Relaxed structures from a DFT study of WF6 adsorbed on GaN(0001), with OH on three in four of the top Ga atoms and H2O on the rest

They can include metastable forms and reference structures, such as a clean host or a free molecule. Learned potentials proposed many of the starting structures, and made any amorphous part.

A slab (F6Ga48H24N48O12W), relaxed in r2SCAN+rVV10 with the first 57 atoms held:
139
Lattice="11.0056 0 0 -5.5028 9.5311 0 0 0 33" pbc="T T F"
H 1.828 0.011 5
H -0.904 1.588 5.001
H 1.827 3.166 5.001
H 7.331 3.188 5
H 4.599 4.765 5.001
H 7.33 6.343 5
H 1.828 6.365 5.001
H -0.904 7.942 5.001
H 1.827 9.52 5.001
N 7.339 0.003 6.021
N 4.586 1.588 5.954
N 10.085 1.588 6.021
N 1.836 3.18 6.021
N 7.339 3.174 6.02
N -0.917 4.766 5.954
N 4.582 4.765 6.021
N -3.667 6.357 6.02
N 1.836 6.351 6.021
N -0.921 7.942 6.021
N 4.586 7.942 5.954
N -3.667 9.528 6.02
Ga 3.708 0.068 6.604
Ga 0.917 1.588 6.64
Ga 6.341 1.589 6.604
Ga 3.708 3.109 6.604
Ga -1.795 3.245 6.604
Ga 0.839 4.766 6.604
Ga 6.42 4.765 6.64
Ga -1.795 6.286 6.604
Ga 3.708 6.422 6.604
Ga 0.917 7.942 6.64
Ga 6.342 7.943 6.604
Ga 3.708 9.463 6.603
N 3.668 0 8.56
N 9.171 0 8.56
N 0.917 1.589 8.56
N 6.42 1.589 8.56
N -1.834 3.177 8.56
N 3.668 3.177 8.56
N 0.917 4.766 8.56
N 6.42 4.766 8.56
N -1.834 6.354 8.56
N 3.668 6.354 8.56
N -4.586 7.943 8.56
N 0.917 7.943 8.56
Ga 1.834 0 9.198
Ga 7.337 0 9.198
Ga -0.917 1.589 9.198
Ga 4.586 1.589 9.198
Ga 1.834 3.177 9.198
Ga 7.337 3.177 9.198
Ga -0.917 4.766 9.198
Ga 4.586 4.766 9.198
Ga -3.668 6.354 9.198
Ga 1.834 6.354 9.198
Ga -0.917 7.943 9.198
Ga 4.586 7.943 9.198
N 1.843 0 11.134
N 4.596 1.593 11.145
N 10.084 1.581 11.142
N 1.832 3.171 11.132
N 7.338 3.172 11.142
N -0.919 4.758 11.137
N 4.58 4.777 11.131
N 7.338 6.348 11.127
N -0.91 7.943 11.144
N 4.581 7.949 11.146
N 7.332 0.002 11.163
N 1.83 6.364 11.152
Ga 3.681 0.005 11.787
Ga 9.168 0.001 11.821
Ga 0.911 1.581 11.773
Ga 6.421 1.597 11.821
Ga 3.673 3.184 11.773
Ga 9.173 3.171 11.799
Ga 0.913 4.761 11.766
Ga 6.414 4.76 11.772
Ga -1.833 6.349 11.776
Ga 3.67 6.363 11.798
Ga -4.584 7.938 11.759
Ga 0.912 7.951 11.822
N 3.686 0.012 13.731
N 0.918 1.574 13.704
N 3.666 3.196 13.7
N 9.177 3.164 13.742
N 0.913 4.749 13.71
N 6.404 4.768 13.687
N -1.838 6.336 13.709
N -4.569 7.938 13.693
N 9.164 0 13.779
N 6.412 1.618 13.793
N 3.663 6.376 13.756
N 0.903 7.948 13.791
Ga 1.845 0 14.29
Ga 1.844 3.169 14.286
Ga 1.828 6.336 14.31
Ga 7.332 6.345 14.291
Ga 7.312 0.04 14.448
Ga -0.908 1.59 14.434
Ga 4.564 1.616 14.394
Ga 7.342 3.214 14.387
Ga -0.926 4.753 14.36
Ga 4.581 4.769 14.396
Ga -0.955 7.939 14.416
Ga 4.614 7.95 14.383
F 8.202 0.835 16.094
F 0.71 9.333 16.109
O -0.385 1.921 16.172
O 4.188 1.903 16.174
O 1.866 2.976 16.188
O 7.542 3.678 16.164
O 4.566 4.912 16.199
O -0.744 5.074 16.184
O 1.579 6.056 16.18
O 7.159 6.116 16.203
O -1.566 7.924 16.157
O 5.086 7.972 16.166
O -3.643 9.312 16.199
H 7.259 5.066 16.338
H 1.007 2.45 16.401
H 2.708 2.463 16.412
H 0.662 5.647 16.394
H -2.819 8.687 16.36
H -4.494 8.841 16.433
H 6.237 6.347 16.452
H -1.55 7.04 16.549
H 4.555 4.038 16.613
H -1.021 4.308 16.703
H 4.618 1.307 16.797
H 7.167 3.063 16.817
H 1.898 6.743 16.814
H 4.34 7.944 16.785
H 10.019 1.634 16.872
O 2.586 8.108 17.426
F 6.51 1.817 17.766
W 7.373 0.082 17.904
F 8.957 1.059 18.295
F 0.177 9.012 18.4
F 2.052 9.422 19.733
